Relaxed surfaces of InMg6Zn7Te7Se7 (R3)

Miller indices refer to the conventional cell with roughly a = 11.4 Å, c = 41.2 Å. A slab's termination, or an adsorbate's site, needn't be the most stable one. Unless it was free, the lattice is the bulk crystal's, which may come from another functional.

A (10-11) slab (4 In, 24 Mg, 28 Se, 28 Te and 28 Zn atoms), relaxed in r2SCAN with the first 62 atoms held:
112
Lattice="11.4244 0 0 -5.7122 14.2706 0 0 0 33.4194" pbc="T T F"
Te 8.998 2.677 11.513
Mg -3.312 12.673 11.626
Zn -0.768 8.973 11.822
Se 5.712 13.534 11.788
Mg 1.631 5.684 12.136
Te -3.247 9.898 12.164
Zn 4.055 1.911 12.524
Se -0.784 6.565 12.486
Te 1.664 2.982 12.797
Mg 0.918 12.963 12.998
Se -1.517 13.803 13.113
Zn 3.289 9.299 13.282
In 5.712 5.885 13.605
Te 0.826 10.198 13.565
Se 3.265 6.846 13.872
Zn 8.247 2.262 14.003
Mg 4.821 13.277 14.169
Te 5.712 3.166 14.251
Zn 7.335 9.62 14.63
Se 2.444 14.175 14.676
Mg -1.586 6.264 14.938
Te 4.891 10.556 14.933
Se 7.353 7.168 15.231
Zn 0.848 2.511 15.277
Se 0.937 0.098 15.501
Mg -2.41 13.56 15.513
Te 9.825 3.55 15.654
Zn 0 9.852 16.052
Te -2.439 10.843 16.284
Mg 2.45 6.61 16.394
Se 0 7.448 16.623
Zn 4.835 2.926 16.796
Te 2.397 3.869 16.998
Mg 1.492 13.927 17.06
Se 4.785 0.511 17.232
Zn 4.124 10.317 17.478
Mg 6.475 7.012 17.728
Te 1.613 11.174 17.676
Se 4.055 7.874 17.998
Zn 8.878 3.191 18.139
In 0 0.815 18.199
Te 6.474 4.297 18.334
Se 8.539 0.878 18.784
Zn -3.356 10.624 18.772
Te 5.712 11.752 18.991
Mg -0.864 7.245 19.067
Se -3.271 8.188 19.319
Zn 1.698 3.531 19.568
Te -0.798 4.51 19.693
Mg 4.203 0.332 19.751
Zn 0.8 10.936 20.174
Se 1.948 1.253 20.363
Te -1.643 11.856 20.406
Mg 3.319 7.665 20.477
Se 0.806 8.475 20.733
Zn 5.712 3.928 20.849
Te 3.286 4.963 21.139
Mg 8.112 0.688 21.252
Se 5.712 1.55 21.414
Zn 4.944 11.26 21.448
Mg 7.343 7.971 21.762
Te 2.465 12.185 21.79
Te 7.943 1.531 7.259
In 1.015 12.821 7.641
Zn 10.156 0.436 7.689
Se 4.747 12.372 7.711
Te 7.231 8.843 7.877
Mg -4.34 11.576 8.189
Se -1.834 5.579 8.379
Zn -1.84 7.956 8.475
Te 0.719 1.962 8.596
Mg 0.422 4.685 8.742
Zn 2.976 0.849 9.104
Se -2.391 12.814 9.171
Te -0.035 9.563 9.323
Se 2.434 5.967 9.645
Zn 2.162 8.394 9.716
Zn 7.556 1.254 9.813
Te 4.955 2.242 10.018
Mg 4.741 4.935 9.952
Mg 4.041 12.382 10.187
Zn 6.608 8.703 10.415
Se 1.667 13.199 10.515
Te 4.133 9.613 10.792
Mg 9.007 5.377 10.861
Se 6.547 6.263 11.083
Zn -0.008 1.658 11.254
Se 4.962 8.871 22.034
Zn -1.546 4.289 22.272
Te 7.403 5.242 22.406
Mg 0.978 1.108 22.741
Se 9.886 1.839 22.724
Zn -2.257 11.56 22.83
Te -4.853 12.533 23.143
In 0.179 8.101 23.33
Se -2.349 9.088 23.351
Zn 2.522 4.539 23.77
Mg 4.717 1.226 23.948
Te -0.014 5.442 24.044
Se 2.432 2.206 24.42
Zn 1.497 11.763 24.353
Zn 6.047 4.522 24.557
Mg 4.239 8.537 24.564
Mg 8.542 1.268 24.807
Te -1.026 12.647 24.803
Se 1.752 9.395 24.877
Mg -3.434 10.623 25.12
Zn 5.065 11.899 25.28
Te 4.09 5.897 25.389
Se 6.433 2.379 25.472
Te 3.016 13.127 26.067
Se 5.866 9.867 26.177

A (10-11) slab (4 In, 24 Mg, 28 Se, 28 Te and 28 Zn atoms), relaxed in r2SCAN with the first 62 atoms held:
112
Lattice="11.4244 0 0 -5.7122 14.2706 0 0 0 33.4817" pbc="T T F"
Se 6.518 6.189 11.509
Zn 0 1.641 11.625
Te 8.998 2.677 11.914
Mg -3.312 12.673 12.028
Zn -0.768 8.973 12.224
Se 5.712 13.534 12.19
Mg 1.631 5.684 12.538
Te -3.247 9.898 12.566
Zn 4.055 1.911 12.926
Se -0.784 6.565 12.888
Te 1.664 2.982 13.199
Mg 0.918 12.963 13.399
Se -1.517 13.803 13.515
Zn 3.289 9.299 13.684
In 5.712 5.885 14.007
Te 0.826 10.198 13.967
Se 3.265 6.846 14.274
Zn 8.247 2.262 14.404
Mg 4.821 13.277 14.571
Te 5.712 3.166 14.653
Zn 7.335 9.62 15.032
Se 2.444 14.175 15.078
Mg -1.586 6.264 15.34
Te 4.891 10.556 15.335
Se 7.353 7.168 15.632
Zn 0.848 2.511 15.679
Se 0.937 0.098 15.903
Mg -2.41 13.56 15.914
Te 9.825 3.55 16.055
Zn 0 9.852 16.454
Te -2.439 10.843 16.686
Mg 2.45 6.61 16.796
Se 0 7.448 17.025
Zn 4.835 2.926 17.198
Te 2.397 3.869 17.399
Mg 1.492 13.927 17.461
Se 4.785 0.511 17.634
Zn 4.124 10.317 17.879
Mg 6.475 7.012 18.13
Te 1.613 11.174 18.078
Se 4.055 7.874 18.4
Zn 8.878 3.191 18.541
In 0 0.815 18.601
Te 6.474 4.297 18.736
Se 8.539 0.878 19.185
Zn -3.356 10.624 19.174
Te 5.712 11.752 19.392
Mg -0.864 7.245 19.468
Se -3.271 8.188 19.721
Zn 1.698 3.531 19.97
Te -0.798 4.51 20.095
Mg 4.203 0.332 20.152
Zn 0.8 10.936 20.575
Se 1.948 1.253 20.765
Te -1.643 11.856 20.808
Mg 3.319 7.665 20.878
Se 0.806 8.475 21.135
Zn 5.712 3.928 21.251
Te 3.286 4.963 21.54
Mg 8.112 0.688 21.654
Se 5.712 1.55 21.816
Zn 4.944 11.26 21.85
Se 5.612 5.272 7.316
Te 8.015 1.506 7.644
Mg 7.724 4.239 7.773
Zn 10.278 0.484 8.117
Se 4.766 12.42 8.096
Te 7.158 8.874 8.284
In 0.464 12.501 8.379
Mg -4.342 11.6 8.581
Se -1.73 5.624 8.842
Zn -1.936 8.063 8.815
Te 0.817 1.97 8.999
Mg 0.568 4.679 9.118
Zn 3.13 0.923 9.51
Mg 4.955 5.091 9.642
Se -2.396 12.85 9.572
Te -0.001 9.483 9.709
Se 2.483 5.942 10.108
Zn 2.232 8.324 10.087
Zn 7.447 1.288 10.242
Te 4.976 2.369 10.49
Mg 4.05 12.385 10.564
Zn 6.607 8.618 10.864
Se 1.669 13.214 10.917
Te 4.14 9.615 11.185
Mg 8.966 5.386 11.368
Mg 7.439 7.976 22.232
Te 2.477 12.193 22.191
Se 4.99 8.854 22.423
Zn -1.531 4.252 22.688
Te 7.42 5.232 22.793
Mg 0.99 1.117 23.118
Se 9.867 1.8 23.189
Zn -2.118 11.416 23.435
Te -4.712 12.512 23.395
In -0.05 8.117 23.696
Se -2.446 9.073 23.932
Zn 2.492 4.495 24.17
Mg 4.761 1.259 24.321
Te -0.01 5.439 24.437
Mg 3.689 8.164 24.519
Zn 1.502 11.807 24.686
Se 2.436 2.181 24.83
Zn 6.09 4.549 24.934
Te -0.836 12.83 25.114
Se 1.613 9.401 25.223
Zn 5.046 12.722 25.187
Mg 8.475 1.267 25.268
Te 4.086 5.847 25.829
Se 6.417 2.443 25.932
Te 3.078 13.089 26.563

A (10-14) slab (4 In, 24 Mg, 28 Se, 28 Te and 28 Zn atoms), relaxed in r2SCAN with the first 43 atoms held:
112
Lattice="11.4244 0 0 0 19.1519 0 0 0 28.0469" pbc="T T F"
Mg 3.302 3.46 11.374
Te 6.538 18.727 11.381
Mg 3.319 13.196 11.456
Zn 9.002 17.808 11.587
Zn 8.878 8.154 11.683
Se 4.785 5.381 12.246
Se 4.928 15.044 12.273
Te 10.603 0.572 12.383
Te 10.627 10.074 12.364
Mg 7.343 14.107 12.413
Mg 7.205 4.556 12.527
Zn 1.623 18.763 12.592
Zn 1.698 9.165 12.749
In 0 6.129 12.93
Se 8.978 15.983 13.33
Te 3.273 1.5 13.406
Se 8.539 6.478 13.403
Te 3.286 11.193 13.386
In 0 15.018 13.582
Zn 5.712 0.526 13.704
Zn 5.712 10.153 13.656
Te 7.376 12.102 14.343
Se 1.64 16.945 14.343
Te 7.325 2.485 14.444
Mg 4.203 6.492 14.514
Mg 4.126 16.016 14.544
Se 1.948 7.596 14.58
Zn 9.767 11.039 14.645
Zn 9.836 1.644 14.703
Te 0 3.646 15.289
Se 5.712 8.381 15.34
Se 5.712 17.887 15.406
Te 0 12.992 15.507
Mg 8.112 7.555 15.633
Mg 8.162 17.047 15.629
Zn 2.356 2.561 15.668
Zn 2.535 12.086 15.747
Se 9.907 9.28 16.35
Se 9.767 18.946 16.381
Te 4.069 4.447 16.461
Te 4.113 14.029 16.527
Mg 0.763 18.066 16.58
Mg 0.918 8.495 16.672
Te 1.612 5.376 6.979
Se 7.209 0.599 7.141
Se 7.274 10.186 7.133
Te 1.525 14.838 7.127
Mg 9.446 0.049 7.855
Zn 3.8 4.681 8.003
Mg 9.467 9.6 7.965
Zn 3.779 14.244 8.047
Se 11.317 1.703 8.113
Te 5.689 6.445 8.102
Te 5.677 16.001 8.068
Se 11.368 11.248 8.19
Mg 2.115 0.917 8.83
Mg 2.151 10.457 8.945
Zn 7.848 15.101 9.022
Se 4.078 2.516 9.141
Zn 7.823 5.499 9.091
Mg 6.524 11.181 9.23
Mg 6.537 1.574 9.276
Zn 0.905 6.152 9.282
Se 4.065 12.125 9.255
Te 9.811 16.788 9.284
Te 9.813 7.163 9.379
Zn 0.87 15.802 9.382
Se 8.144 13.05 10.241
Mg 10.536 2.602 10.343
Se 8.077 3.469 10.343
Te 2.46 17.75 10.308
Te 2.422 8.127 10.404
Mg 10.604 12.197 10.389
Zn 4.935 7.205 10.511
Zn 4.967 16.811 10.471
Se 0.879 4.377 11.063
Te 6.479 9.222 11.317
Se 0.825 14.064 11.284
Zn 6.525 12.92 16.709
Zn 6.473 3.414 16.773
Se 2.433 0.701 17.345
Te 8.143 5.424 17.5
Se 2.519 10.328 17.469
Te 8.137 14.972 17.532
Mg 4.888 18.961 17.622
Zn 10.594 4.329 17.702
Mg 4.93 9.317 17.663
Zn 10.553 13.918 17.883
Se 6.515 1.634 18.428
Te 0.983 6.263 18.407
Se 6.601 11.171 18.386
Te 0.941 15.87 18.367
Mg 8.975 0.896 18.622
Mg 9.069 10.408 18.589
Zn 3.666 5.224 18.974
Zn 3.53 14.94 19.006
Mg 1.594 2.289 19.181
Mg 1.699 11.878 19.317
Zn 7.245 6.964 19.384
Zn 7.218 16.517 19.441
Se 10.567 2.683 19.467
Se 10.637 12.199 19.536
Zn 10.691 7.289 19.812
Te 4.784 7.441 19.753
Zn 10.696 16.936 19.822
Te 4.764 17.111 19.754
Se 3.256 3.502 20.573
In 6.156 13.139 20.563
Se 3.337 13.203 20.628
Te 8.817 8.517 20.776
Te 8.79 18.087 20.807
In 5.477 1.892 21.174

A (10-17) slab (6 In, 36 Mg, 42 Se, 42 Te and 42 Zn atoms), relaxed in r2SCAN with the first 76 atoms held:
168
Lattice="11.4244 0 0 -5.7122 26.9391 0 0 0 29.5687" pbc="T T F"
Te 6.474 4.468 11.402
Se -2.447 11.54 11.558
Zn -1.588 16.544 11.6
Te 0 18.63 11.632
Mg 0.918 23.672 11.674
Se 2.444 25.719 11.982
Zn 8.878 3.554 12.055
In 0 10.677 12.058
Te -0.798 5.587 12.2
Se 1.64 12.736 12.278
Zn 2.356 17.685 12.286
Mg 4.821 24.729 12.269
Se -4.775 26.445 12.421
Te 4.069 19.714 12.548
Mg 4.126 11.895 12.719
Zn 1.698 4.813 12.813
Te 3.286 6.938 12.887
Zn 6.512 18.905 13.043
Mg -2.41 25.887 13.007
Se 5.712 13.928 13.052
Se 4.785 1.032 13.336
Te -3.247 20.933 13.281
Zn 5.712 6.007 13.425
Mg 8.162 13.178 13.491
Te 7.376 8.069 13.567
Se -1.657 15.208 13.709
Zn -0.768 20.042 13.703
Mg 7.205 0.311 13.826
In 0 1.935 13.796
Te 0.826 22.144 14.047
Zn 9.767 7.125 14.142
Mg 0.763 14.413 14.136
Se 8.539 2.397 14.159
Se 2.441 16.371 14.409
Te 0 9.237 14.453
Zn 3.289 21.313 14.491
Te 4.891 23.372 14.748
Zn 2.535 8.427 14.925
Mg 4.848 15.531 14.906
Se 1.948 3.788 14.996
Mg 4.203 2.706 15.226
Te 4.113 10.508 15.16
Se 6.518 17.583 15.193
Zn -4.089 22.501 15.205
Se 5.712 4.747 15.519
Te -2.439 24.538 15.488
Zn 6.56 9.512 15.639
Mg -2.394 16.833 15.592
Te 8.109 11.692 15.872
Se -0.784 18.831 15.889
Mg 8.112 4.029 16.021
Zn 0 23.679 16.034
Te 1.613 25.765 16.225
Se 9.907 5.882 16.253
Mg 1.631 17.965 16.273
Zn -0.877 10.887 16.405
Te 0.762 12.946 16.501
Te 0 0.17 16.731
Se 3.265 20.018 16.657
Zn 4.124 25.023 16.699
Mg 0.918 5.212 16.773
Se 2.444 7.259 17.081
Zn 3.166 12.033 17.155
In 5.712 19.156 17.157
Te 4.915 14.066 17.299
Mg 4.821 6.268 17.368
Se -4.072 21.215 17.377
Zn -3.356 26.163 17.385
Se 6.65 7.985 17.52
Te 4.069 1.253 17.647
Mg -1.586 20.374 17.819
Zn 7.41 13.292 17.912
Te -2.426 15.416 17.986
Zn 6.512 0.444 18.142
Mg 9.014 7.427 18.106
Se 0 22.406 18.151
Se 2.102 16.681 6.198
Se 7.336 4.411 7.019
Te -1.515 11.508 7.232
Te 3.344 25.602 7.662
Mg 0.325 16.863 7.776
Se -0.041 5.706 7.868
Mg 3.551 17.534 7.936
Te 2.512 12.648 7.962
Mg 9.461 4.04 8.079
Zn 8.868 9.476 8.104
Se 4.832 19.672 8.116
Te -4.004 26.631 8.286
Zn 0.723 10.916 8.436
Se 3.977 6.845 8.495
Zn 2.301 23.586 8.522
Mg 2.191 5.123 8.826
Mg 6.216 5.622 8.787
Te 6.575 13.811 8.768
In -0.429 19.565 8.781
Se -2.62 21.02 8.835
Zn 5.603 24.934 8.81
Te 5.707 0.956 9.073
Zn 4.721 12.083 9.135
Mg 7.031 19.3 9.175
Zn -2.483 12.882 9.368
Se 8.087 7.842 9.456
Zn -1.788 26.126 9.507
Te -0.788 14.976 9.595
Zn 8.044 0.089 9.834
Mg -0.855 7.01 9.82
Se 1.506 21.854 9.775
Te 9.83 2.034 10.062
Se 0.807 9.147 10.088
Zn 1.667 14.03 10.058
Mg 3.991 21.053 10.062
Mg 3.374 8.273 10.434
Te 3.302 16.087 10.393
Se 5.615 23.09 10.383
Zn 0.86 1.012 10.463
Te 2.428 3.186 10.801
Se 4.917 10.365 10.808
Zn 5.756 15.156 10.886
Mg -3.273 22.466 10.856
Te 7.345 17.296 11.094
Se -1.517 24.337 11.121
Zn 4.933 2.303 11.202
Mg 7.328 9.527 11.246
Te 8.206 2.49 18.372
Se -0.824 9.503 18.424
Zn -0.037 14.459 18.628
Te 1.646 16.538 18.705
Mg 2.414 21.653 18.662
Se 4.109 23.593 18.745
Zn 10.666 1.505 18.909
Mg 1.6 8.703 19.046
Te 0.903 3.611 19.102
Se 3.356 10.652 19.153
Zn 4.061 15.618 19.34
Mg 6.511 22.856 19.355
Se -3.241 24.793 19.431
Te 5.796 17.67 19.531
In 5.856 9.618 19.623
Zn 3.317 2.563 19.831
Zn 7.452 4.472 19.826
Te 4.863 4.829 19.826
Mg -1.518 11.446 19.897
Se 7.367 11.851 19.915
Mg -0.771 24.058 20.044
Zn 0.906 18.552 20.202
Mg 3.288 25.541 20.168
Se 0.841 26.07 20.218
Zn -3.078 16.739 20.275
Te -1.647 19.014 20.286
Zn 0.006 5.567 20.478
Mg 2.535 12.622 20.583
Te 8.975 6.325 20.68
Se 0.084 13.158 20.675
Zn 4.914 19.748 20.877
Mg -4.116 26.686 20.91
Se 10.579 0.317 21.026
Te 2.439 20.343 21.137
Zn 4.014 6.869 21.207
Mg 6.504 13.938 21.353
Se 4.043 14.398 21.429
Te 1.517 7.411 21.487
Zn -2.391 21.248 21.667
Te 6.463 21.543 21.802
Se 3.228 1.349 21.868
Te 5.685 8.599 22.098
Se -3.158 15.389 22.146
Te -0.804 22.974 22.527
In -0.426 26.526 22.902

A (0001) slab (2 In, 12 Mg, 14 Se, 14 Te and 14 Zn atoms), relaxed in r2SCAN with the first 14 atoms held:
56
Lattice="11.4244 0 0 -5.7122 9.8938 0 0 0 28.1634" pbc="T T F"
Mg 1.492 4.674 14.135
Mg -2.41 6.264 14.135
Mg 0.918 8.849 14.135
Mg 2.4 0.357 14.17
Mg 9.915 1.9 14.17
Mg 4.821 7.637 14.17
Se 7.66 1.091 14.925
Se 2.827 2.715 14.925
Se -0.927 4.309 14.927
Se 6.65 6.088 14.925
Se 2.444 6.936 14.927
Se -1.517 8.543 14.927
Se 0 0 14.971
In 5.712 3.298 14.999
Se 0.786 2.247 7.791
Se 0 6.596 7.813
Se -4.159 8.089 7.791
Se 3.373 9.451 7.791
Se 4.851 0.962 7.9
Se 8.166 3.721 7.9
Se 4.119 5.212 7.9
Mg 7.356 1.3 8.071
Mg 3.16 2.873 8.071
Mg -0.74 4.171 8.085
Mg 6.621 5.721 8.071
Mg 2.47 7.167 8.085
Mg -1.73 8.449 8.085
Zn 0.787 2.252 10.25
Zn -4.156 8.086 10.25
Zn 3.369 9.45 10.25
Zn 0 6.596 10.415
Zn 4.903 0.982 10.504
Zn 8.123 3.756 10.504
Zn 4.111 5.157 10.504
Te 1.605 4.663 11.214
Te -2.476 6.172 11.214
Te 0.871 8.952 11.214
Te 2.439 0.458 11.27
Te 9.808 1.883 11.27
Te 4.889 7.553 11.27
Te 5.712 3.298 11.444
Zn 7.436 1.299 17.505
Zn 3.119 2.805 17.505
Zn -0.879 4.12 17.472
Zn 6.582 5.79 17.505
Zn 2.583 7.073 17.472
Zn -1.705 8.595 17.472
Zn 0 0 17.6
Te 0 6.596 18.121
Te 4.916 1.012 18.257
Te 8.09 3.752 18.257
Te 4.131 5.13 18.257
Te 0.747 2.368 18.51
Te -4.035 8.063 18.51
Te 3.288 9.357 18.51
In 0 6.596 21.055
